Relaxed surfaces of AgCu2PSe4 (I-42m)

Miller indices refer to the conventional cell with roughly a = 5.8 Å, c = 10.6 Å. A slab's termination, or an adsorbate's site, needn't be the most stable one. Unless it was free, the lattice is the bulk crystal's, which may come from another functional.

A (001) slab (3 Ag, 6 Cu, 3 P and 12 Se atoms), relaxed in r2SCAN:
24
Lattice="5.7883 0 0 0 5.7883 0 0 0 29.9828" pbc="T T F"
Se 1.79 1.544 8.389
Cu 0 2.894 8.362
Se 3.998 4.244 8.389
Ag 0 0 9.643
P 2.894 2.894 9.815
Se 4.194 1.61 11.157
Se 1.594 4.178 11.157
Cu 2.894 0 12.385
Cu 0 2.894 12.4
Se 1.284 1.28 13.634
Se 4.504 4.509 13.634
P 0 0 14.991
Ag 2.894 2.894 14.991
Se 4.504 1.28 16.349
Se 1.284 4.509 16.349
Cu 2.894 0 17.597
Cu 0 2.894 17.583
Se 1.594 1.61 18.826
Se 4.194 4.178 18.826
P 2.894 2.894 20.167
Ag 0 0 20.339
Se 3.998 1.544 21.594
Cu 0 2.894 21.621
Se 1.79 4.244 21.594

A (001) slab (3 Ag, 6 Cu, 3 P and 12 Se atoms), relaxed in r2SCAN with the first 8 atoms held:
24
Lattice="5.7883 0 0 0 5.7883 0 0 0 28.6248" pbc="T T F"
P 0 0 12.394
Ag 2.894 2.894 12.394
Se 4.507 1.282 13.752
Se 1.282 4.507 13.752
Cu 2.894 0 14.991
Cu 0 2.894 14.991
Se 1.613 1.613 16.231
Se 4.176 4.176 16.231
P 2.894 2.894 7.034
Ag 0 0 7.733
Se 4.098 1.69 8.514
Se 1.69 4.098 8.514
Cu 2.894 0 9.793
Cu 0 2.894 9.793
Se 1.284 1.284 11.015
Se 4.505 4.505 11.015
Ag 0 0 17.6
P 2.894 2.894 17.6
Se 4.149 1.639 18.953
Se 1.639 4.149 18.953
Cu 2.894 0 20.278
Cu 0 2.894 20.278
Se 0.859 0.859 21.235
Se 4.929 4.929 21.235

A (101) slab (6 Ag, 12 Cu, 6 P and 24 Se atoms), relaxed in r2SCAN with the first 22 atoms held:
48
Lattice="6.613 0 0 -1.5467 10.409 0 0 0 29.5691" pbc="T T F"
Se 1.067 4.125 11.509
Se 3.6 9.329 11.509
Ag 4.08 1.233 12.256
Ag 0 6.437 12.256
Se 1.602 0.646 13.004
Se 4.135 5.85 13.004
Cu 0.773 2.842 13.52
Cu 3.307 8.047 13.52
Se 5.147 2.507 14.326
Se 1.067 7.712 14.326
P 4.08 4.452 14.785
P 0 9.656 14.785
Se 1.891 4.091 15.243
Se 4.425 9.296 15.243
Cu 4.853 0.857 16.049
Cu 0.773 6.061 16.049
Se 2.613 0.153 16.565
Se 5.147 5.358 16.565
Ag 1.547 2.466 17.313
Ag 4.08 7.67 17.313
Se 5.682 1.879 18.06
Se 1.602 7.083 18.06
Se 2.282 9.586 7.875
Se 0.118 4.707 7.994
Ag 6.08 0.106 8.223
Cu 3.644 1.215 8.995
Se 3.372 6.421 9.106
Se 1.245 1.467 9.211
Cu -0.914 6.462 9.19
P 0.032 3.37 9.672
P 2.445 8.339 9.772
Se 4.473 2.948 10.251
Se 0.237 8.15 10.294
Cu -0.86 10.226 10.89
Cu 3.257 4.934 10.953
Cu 5.073 4.128 18.634
Cu 0.894 9.299 18.658
Se 2.74 3.794 19.215
Se 5.208 8.969 19.346
P 1.573 5.629 19.812
P 5.673 0.541 19.879
Se 3.43 0.317 20.33
Cu 1.822 2.091 20.444
Se -0.504 5.177 20.489
Cu 4.642 7.027 20.472
Ag 2.104 8.536 21.378
Se -0.034 1.44 21.63
Se 2.739 6.203 21.663

A (102) slab (6 Ag, 12 Cu, 6 P and 24 Se atoms), relaxed in r2SCAN:
48
Lattice="5.7883 0 0 0 15.5543 0 0 0 24.3742" pbc="T T F"
Se 1.929 2.162 6.993
Se 1.084 5.76 7.095
P 5.593 7.626 7.343
Se 1.316 9.337 7.367
Se 1.567 13.371 7.487
Ag 0.485 0.262 7.878
Cu 0.447 3.623 7.949
Cu 0.397 11.382 8.051
Se 4.069 11.395 9.045
Ag 2.758 5.567 9.075
Cu 2.555 1.704 9.188
Cu 2.796 9.334 9.226
Se 4.431 7.604 9.316
P 2.882 13.359 9.256
Se 4.113 15.285 9.344
Se 4.409 3.416 9.436
Ag 0.034 11.322 11
Cu 5.723 15.147 11.123
Se 1.278 1.605 11.232
Se 1.516 9.111 11.25
Se 1.637 13.402 11.182
P 5.718 3.433 11.273
Se 1.23 5.305 11.299
Cu 5.718 7.294 11.31
Se 4.411 3.451 13.125
Cu 2.823 5.267 13.064
Se 4.125 7.256 13.075
P 2.824 9.129 13.101
Se 4.173 10.956 13.143
Se 4.531 14.714 13.192
Cu 2.829 12.969 13.252
Ag 2.928 1.24 13.374
Se 1.515 9.146 14.938
Se 1.219 12.831 15.031
Cu 5.69 3.228 15.148
Se 1.537 4.958 15.058
P 5.776 14.757 15.119
Cu 5.449 10.857 15.186
Se 1.175 1.166 15.329
Ag 5.653 6.994 15.299
Cu 3.291 1.18 16.323
Cu 3.342 8.938 16.425
Ag 3.38 12.299 16.496
Se 4.462 14.745 16.887
Se 4.21 3.225 17.007
P 2.699 4.936 17.031
Se 3.978 6.802 17.279
Se 4.823 10.4 17.381

A (110) slab (3 Ag, 6 Cu, 3 P and 12 Se atoms), relaxed in r2SCAN with the first 8 atoms held:
24
Lattice="6.613 0 0 -1.5467 6.4296 0 0 0 24.8663" pbc="T T F"
P 0 0 11.293
Se 2.188 0.583 11.293
Ag 2.533 3.215 11.293
Se 5.011 4.166 11.293
Se 5.546 0.84 13.105
Cu 3.307 0 13.339
Cu -0.773 3.215 13.339
Se 1.467 4.055 13.573
Se 2.631 0.901 7.134
P 2.606 3.158 7.122
Se 4.806 3.661 7.134
Ag -1.145 6.113 7.679
Se 1.564 3.978 9.01
Cu -0.715 3.267 9.206
Cu 1.723 6.361 9.206
Se 5.518 0.863 9.502
Se 2.319 0.939 15.314
Se 4.696 3.955 15.314
P 2.539 3.21 15.389
Ag 6.292 0.253 15.756
Cu -0.539 2.853 16.883
Cu 2.166 6.286 16.883
Se 1.535 4.001 17.204
Se 5.276 1.053 18.016
